Relaxed structures from a DFT study of cyclo[C(CH2CH3)CH2CH2CH2CH] adsorbed on Rh(211)

They can include metastable forms and reference structures, such as a clean host or a free molecule. Learned potentials proposed many of the starting structures, and made any amorphous part.

A slab (C7H12Rh72), relaxed in rev-vdW-DF2 with the first 36 atoms held:
91
Lattice="10.4379 0 0 -2.0876 10.227 0 0 0 25" pbc="T T F"
Rh 9.394 0.852 6
Rh 7.307 2.557 6
Rh 5.219 4.261 6
Rh 3.131 5.966 6
Rh 1.044 7.67 6
Rh -1.044 9.375 6
Rh 3.479 0 6.778
Rh 1.392 1.704 6.778
Rh -0.696 3.409 6.778
Rh 7.654 5.114 6.778
Rh 5.567 6.818 6.778
Rh 3.479 8.523 6.778
Rh 5.915 0.852 7.556
Rh 3.827 2.557 7.556
Rh 1.74 4.261 7.556
Rh -0.348 5.966 7.556
Rh 8.002 7.67 7.556
Rh 5.915 9.375 7.556
Rh 0 0 8.334
Rh 8.35 1.704 8.334
Rh 6.263 3.409 8.334
Rh 4.175 5.114 8.334
Rh 2.088 6.818 8.334
Rh 0 8.523 8.334
Rh 2.436 0.852 9.112
Rh 0.348 2.557 9.112
Rh 8.698 4.261 9.112
Rh 6.611 5.966 9.112
Rh 4.523 7.67 9.112
Rh 2.436 9.375 9.112
Rh 6.959 0 9.89
Rh 4.871 1.704 9.89
Rh 2.783 3.409 9.89
Rh 0.696 5.114 9.89
Rh -1.392 6.818 9.89
Rh 6.959 8.523 9.89
Rh 9.384 0.84 10.652
Rh 7.292 2.542 10.653
Rh 5.207 4.246 10.658
Rh 3.121 5.952 10.656
Rh 1.032 7.653 10.656
Rh -1.053 9.357 10.658
Rh 1.378 1.681 11.395
Rh 9.725 3.39 11.392
Rh 7.632 5.094 11.399
Rh 5.551 6.794 11.4
Rh 3.462 8.497 11.399
Rh 1.378 10.201 11.397
Rh 5.933 0.833 12.207
Rh 3.834 2.55 12.181
Rh 1.743 4.261 12.177
Rh -0.359 5.972 12.184
Rh 7.985 7.686 12.212
Rh 5.91 9.375 12.172
Rh 0.001 0.003 13.02
Rh 8.364 1.71 13.02
Rh 6.266 3.398 13.038
Rh 4.173 5.11 13.04
Rh 2.088 6.816 13.045
Rh -0.004 8.523 13.041
Rh 2.429 0.844 13.697
Rh 0.347 2.551 13.692
Rh 8.699 4.247 13.693
Rh 6.608 5.937 13.697
Rh 4.51 7.658 13.69
Rh 2.416 9.36 13.697
Rh 4.829 1.657 14.416
Rh 2.752 3.364 14.417
Rh 0.668 5.068 14.415
Rh 9.027 6.764 14.419
Rh 4.832 10.224 14.448
Rh 6.933 8.483 14.486
H 9.454 1.301 16.032
H 6.412 5.497 15.978
H -1.352 9.822 16.036
C 6.226 9.641 16.21
H 5.115 9.849 16.367
H 4.749 7.335 16.451
C 6.656 8.317 16.604
C 9.301 0.453 16.721
C 6.189 5.82 17.019
C 5.677 7.255 17.049
C -1.943 9.864 16.968
H 8.712 7.658 17.075
C 7.989 8.455 17.329
H 5.436 5.123 17.413
H 7.116 5.698 17.599
H 0.786 0.075 17.746
H 8.907 0.868 17.669
H 5.394 7.507 18.093
H 7.796 8.37 18.419

A slab (C7H12Rh72), relaxed in rev-vdW-DF2 with the first 36 atoms held:
91
Lattice="10.4379 0 0 -2.0876 10.227 0 0 0 25" pbc="T T F"
Rh 9.394 0.852 6
Rh 7.307 2.557 6
Rh 5.219 4.261 6
Rh 3.131 5.966 6
Rh 1.044 7.67 6
Rh -1.044 9.375 6
Rh 3.479 0 6.778
Rh 1.392 1.704 6.778
Rh -0.696 3.409 6.778
Rh 7.654 5.114 6.778
Rh 5.567 6.818 6.778
Rh 3.479 8.523 6.778
Rh 5.915 0.852 7.556
Rh 3.827 2.557 7.556
Rh 1.74 4.261 7.556
Rh -0.348 5.966 7.556
Rh 8.002 7.67 7.556
Rh 5.915 9.375 7.556
Rh 0 0 8.334
Rh 8.35 1.704 8.334
Rh 6.263 3.409 8.334
Rh 4.175 5.114 8.334
Rh 2.088 6.818 8.334
Rh 0 8.523 8.334
Rh 2.436 0.852 9.112
Rh 0.348 2.557 9.112
Rh 8.698 4.261 9.112
Rh 6.611 5.966 9.112
Rh 4.523 7.67 9.112
Rh 2.436 9.375 9.112
Rh 6.959 0 9.89
Rh 4.871 1.704 9.89
Rh 2.783 3.409 9.89
Rh 0.696 5.114 9.89
Rh -1.392 6.818 9.89
Rh 6.959 8.523 9.89
Rh 9.384 0.834 10.656
Rh 7.299 2.544 10.654
Rh 5.203 4.247 10.658
Rh 3.119 5.95 10.654
Rh 1.032 7.656 10.657
Rh -1.056 9.36 10.657
Rh 1.378 1.679 11.397
Rh 9.727 3.386 11.394
Rh 7.634 5.091 11.396
Rh 5.547 6.799 11.393
Rh 3.458 8.498 11.395
Rh 1.375 10.203 11.397
Rh 5.919 0.855 12.177
Rh 3.844 2.54 12.207
Rh 1.747 4.251 12.184
Rh -0.351 5.966 12.176
Rh 7.996 7.673 12.18
Rh 5.892 9.388 12.208
Rh 10.436 0.001 13.045
Rh 8.354 1.712 13.026
Rh 6.261 3.406 13.024
Rh 4.18 5.111 13.04
Rh 2.086 6.811 13.04
Rh -0.004 8.519 13.044
Rh 2.419 0.843 13.694
Rh 0.338 2.55 13.694
Rh 8.693 4.258 13.694
Rh 6.605 5.957 13.694
Rh 4.514 7.644 13.693
Rh 2.424 9.348 13.681
Rh 2.738 3.381 14.418
Rh 0.656 5.075 14.414
Rh 9.007 6.778 14.418
Rh 6.921 8.474 14.416
Rh 4.854 10.173 14.442
Rh 4.83 1.682 14.496
H 7.788 2.732 15.814
H 2.681 0.449 16.227
H 5.677 4.135 16.163
C 5.563 0.766 16.34
H 6.666 0.564 16.418
H 2.387 9.06 16.367
C 5.095 2.102 16.59
C 7.465 3.096 16.806
C 5.957 3.321 16.858
H 3.009 2.741 16.953
H 8 4.038 17
C 2.519 9.982 16.96
C 3.298 0.545 17.142
C 3.755 2.003 17.313
H 7.793 2.358 17.556
H 5.68 3.694 17.862
H 2.932 9.674 17.94
H 2.692 0.183 17.983
H 3.931 2.238 18.382

A slab (C7H12Rh72), relaxed in rev-vdW-DF2 with the first 36 atoms held:
91
Lattice="10.4379 0 0 -2.0876 10.227 0 0 0 25" pbc="T T F"
Rh 9.394 0.852 6
Rh 7.307 2.557 6
Rh 5.219 4.261 6
Rh 3.131 5.966 6
Rh 1.044 7.67 6
Rh -1.044 9.375 6
Rh 3.479 0 6.778
Rh 1.392 1.704 6.778
Rh -0.696 3.409 6.778
Rh 7.654 5.114 6.778
Rh 5.567 6.818 6.778
Rh 3.479 8.523 6.778
Rh 5.915 0.852 7.556
Rh 3.827 2.557 7.556
Rh 1.74 4.261 7.556
Rh -0.348 5.966 7.556
Rh 8.002 7.67 7.556
Rh 5.915 9.375 7.556
Rh 0 0 8.334
Rh 8.35 1.704 8.334
Rh 6.263 3.409 8.334
Rh 4.175 5.114 8.334
Rh 2.088 6.818 8.334
Rh 0 8.523 8.334
Rh 2.436 0.852 9.112
Rh 0.348 2.557 9.112
Rh 8.698 4.261 9.112
Rh 6.611 5.966 9.112
Rh 4.523 7.67 9.112
Rh 2.436 9.375 9.112
Rh 6.959 0 9.89
Rh 4.871 1.704 9.89
Rh 2.783 3.409 9.89
Rh 0.696 5.114 9.89
Rh -1.392 6.818 9.89
Rh 6.959 8.523 9.89
Rh 9.379 0.837 10.657
Rh 7.293 2.541 10.653
Rh 5.207 4.247 10.657
Rh 3.119 5.952 10.657
Rh 1.033 7.652 10.658
Rh -1.051 9.361 10.655
Rh 1.371 1.683 11.396
Rh 9.722 3.39 11.392
Rh 7.633 5.091 11.395
Rh 5.551 6.795 11.399
Rh 3.465 8.498 11.397
Rh 1.377 10.205 11.396
Rh 5.922 0.842 12.184
Rh 3.824 2.558 12.177
Rh 1.733 4.266 12.18
Rh -0.372 5.98 12.207
Rh 8.007 7.674 12.178
Rh 5.931 9.36 12.209
Rh 8.353 1.702 13.032
Rh 6.26 3.402 13.041
Rh 4.17 5.111 13.044
Rh 2.087 6.821 13.044
Rh 0.005 8.533 13.032
Rh 8.349 10.223 13.026
Rh 2.43 0.848 13.695
Rh 0.343 2.551 13.692
Rh 8.688 4.234 13.689
Rh 6.596 5.937 13.682
Rh 4.507 7.662 13.697
Rh 2.426 9.369 13.697
Rh 4.832 1.665 14.415
Rh 2.745 3.368 14.418
Rh 0.658 5.066 14.415
Rh 9.037 6.765 14.447
Rh 4.827 10.2 14.421
Rh 6.907 8.495 14.497
H 9.128 1.365 15.911
H -1.398 9.998 16.087
H 6.644 5.592 16.349
H 8.855 7.356 16.343
C 7.733 7.526 16.269
H 4.864 7.241 16.351
C 7.281 8.861 16.579
C 8.226 10.013 16.832
C 9.651 1.161 16.863
C 6.821 6.506 16.943
H -0.036 1.952 17.005
C 5.534 7.299 17.229
H 5.246 9.497 17.16
C 6.015 8.747 17.418
H 8.914 1.243 17.677
H -1.733 9.821 17.815
H 7.302 6.183 17.886
H 4.977 6.913 18.094
H 6.295 8.935 18.475

A slab (C7H12Rh72), relaxed in rev-vdW-DF2 with the first 36 atoms held:
91
Lattice="10.4379 0 0 -2.0876 10.227 0 0 0 25" pbc="T T F"
Rh 9.394 0.852 6
Rh 7.307 2.557 6
Rh 5.219 4.261 6
Rh 3.131 5.966 6
Rh 1.044 7.67 6
Rh -1.044 9.375 6
Rh 3.479 0 6.778
Rh 1.392 1.704 6.778
Rh -0.696 3.409 6.778
Rh 7.654 5.114 6.778
Rh 5.567 6.818 6.778
Rh 3.479 8.523 6.778
Rh 5.915 0.852 7.556
Rh 3.827 2.557 7.556
Rh 1.74 4.261 7.556
Rh -0.348 5.966 7.556
Rh 8.002 7.67 7.556
Rh 5.915 9.375 7.556
Rh 0 0 8.334
Rh 8.35 1.704 8.334
Rh 6.263 3.409 8.334
Rh 4.175 5.114 8.334
Rh 2.088 6.818 8.334
Rh 0 8.523 8.334
Rh 2.436 0.852 9.112
Rh 0.348 2.557 9.112
Rh 8.698 4.261 9.112
Rh 6.611 5.966 9.112
Rh 4.523 7.67 9.112
Rh 2.436 9.375 9.112
Rh 6.959 0 9.89
Rh 4.871 1.704 9.89
Rh 2.783 3.409 9.89
Rh 0.696 5.114 9.89
Rh -1.392 6.818 9.89
Rh 6.959 8.523 9.89
Rh 9.383 0.839 10.657
Rh 7.296 2.543 10.656
Rh 5.207 4.245 10.652
Rh 3.119 5.95 10.659
Rh 1.031 7.657 10.658
Rh -1.057 9.361 10.654
Rh 1.369 1.686 11.399
Rh 9.723 3.388 11.401
Rh 7.639 5.088 11.399
Rh 5.55 6.796 11.391
Rh 3.463 8.505 11.39
Rh 1.371 10.208 11.394
Rh 5.913 0.853 12.175
Rh 3.812 2.564 12.185
Rh 1.721 4.269 12.206
Rh -0.336 5.957 12.198
Rh 8.012 7.662 12.187
Rh 5.915 9.374 12.176
Rh 8.348 1.7 13.043
Rh 6.252 3.407 13.035
Rh 4.175 5.121 13.029
Rh 2.091 6.825 13.028
Rh 0.007 8.525 13.034
Rh 8.35 10.22 13.04
Rh 2.428 0.836 13.693
Rh 0.339 2.535 13.7
Rh 8.676 4.243 13.694
Rh 6.589 5.959 13.687
Rh 4.512 7.665 13.692
Rh 2.432 9.365 13.692
Rh 4.841 1.652 14.408
Rh 2.773 3.357 14.411
Rh 8.984 6.79 14.411
Rh 6.91 8.484 14.412
Rh 4.833 10.183 14.417
Rh 0.681 5.103 14.508
H 8.257 3.825 15.989
H 1.069 7.085 16.244
H 3.475 5.782 16.265
H 2.794 3.426 16.396
C 1.279 6.015 16.356
H 8.923 6.311 16.429
C 0.266 5.07 16.673
C 2.614 5.577 16.921
C 8.276 4.302 16.991
C 9.289 5.439 17.044
H 0.541 2.91 17.076
C 2.414 4.082 17.233
H 7.259 4.662 17.201
C 0.898 3.895 17.411
H 8.524 3.513 17.718
H 2.785 6.141 17.86
H 2.998 3.737 18.098
H -1.123 5.857 18.072
H 0.627 3.988 18.483

A slab (C7H12Rh72), relaxed in rev-vdW-DF2 with the first 36 atoms held:
91
Lattice="10.4379 0 0 -2.0876 10.227 0 0 0 25" pbc="T T F"
Rh 9.394 0.852 6
Rh 7.307 2.557 6
Rh 5.219 4.261 6
Rh 3.131 5.966 6
Rh 1.044 7.67 6
Rh -1.044 9.375 6
Rh 3.479 0 6.778
Rh 1.392 1.704 6.778
Rh -0.696 3.409 6.778
Rh 7.654 5.114 6.778
Rh 5.567 6.818 6.778
Rh 3.479 8.523 6.778
Rh 5.915 0.852 7.556
Rh 3.827 2.557 7.556
Rh 1.74 4.261 7.556
Rh -0.348 5.966 7.556
Rh 8.002 7.67 7.556
Rh 5.915 9.375 7.556
Rh 0 0 8.334
Rh 8.35 1.704 8.334
Rh 6.263 3.409 8.334
Rh 4.175 5.114 8.334
Rh 2.088 6.818 8.334
Rh 0 8.523 8.334
Rh 2.436 0.852 9.112
Rh 0.348 2.557 9.112
Rh 8.698 4.261 9.112
Rh 6.611 5.966 9.112
Rh 4.523 7.67 9.112
Rh 2.436 9.375 9.112
Rh 6.959 0 9.89
Rh 4.871 1.704 9.89
Rh 2.783 3.409 9.89
Rh 0.696 5.114 9.89
Rh -1.392 6.818 9.89
Rh 6.959 8.523 9.89
Rh 9.382 0.835 10.656
Rh 7.298 2.538 10.658
Rh 5.208 4.25 10.652
Rh 3.117 5.951 10.654
Rh 1.032 7.655 10.658
Rh -1.054 9.361 10.656
Rh 1.374 1.679 11.399
Rh 9.729 3.383 11.397
Rh 7.64 5.09 11.395
Rh 5.549 6.799 11.393
Rh 3.458 8.503 11.398
Rh 1.375 10.204 11.398
Rh 5.895 0.867 12.211
Rh 3.821 2.558 12.171
Rh 1.758 4.243 12.207
Rh -0.341 5.959 12.181
Rh 8.006 7.67 12.177
Rh 5.904 9.381 12.185
Rh 8.348 1.704 13.04
Rh 6.265 3.412 13.02
Rh 4.188 5.119 13.022
Rh 2.091 6.809 13.041
Rh 0.001 8.519 13.042
Rh -2.086 10.225 13.045
Rh 2.427 0.838 13.69
Rh 0.329 2.541 13.697
Rh 8.692 4.253 13.696
Rh 6.61 5.96 13.692
Rh 4.521 7.657 13.695
Rh 2.434 9.348 13.692
Rh 2.742 3.4 14.45
Rh 0.654 5.065 14.416
Rh 9.015 6.772 14.417
Rh 6.93 8.477 14.415
Rh 4.848 10.171 14.421
Rh 4.856 1.672 14.482
H 6.978 3.117 15.972
H 5.19 4.75 16.043
C 4.135 2.813 16.229
H 2.852 0.336 16.326
H 3.021 2.975 16.389
C 4.632 1.508 16.598
C 5.093 3.888 16.724
C 6.415 3.125 16.923
H 2.168 9.633 16.856
C 3.728 0.365 17
H 6.719 0.923 16.989
C 5.979 1.693 17.283
H 7.061 3.584 17.685
H 4.71 4.273 17.689
H 5.839 1.591 18.377
C 3.236 0.481 18.452
H 2.707 1.433 18.612
H 0.451 9.891 18.681
H 4.065 0.426 19.171
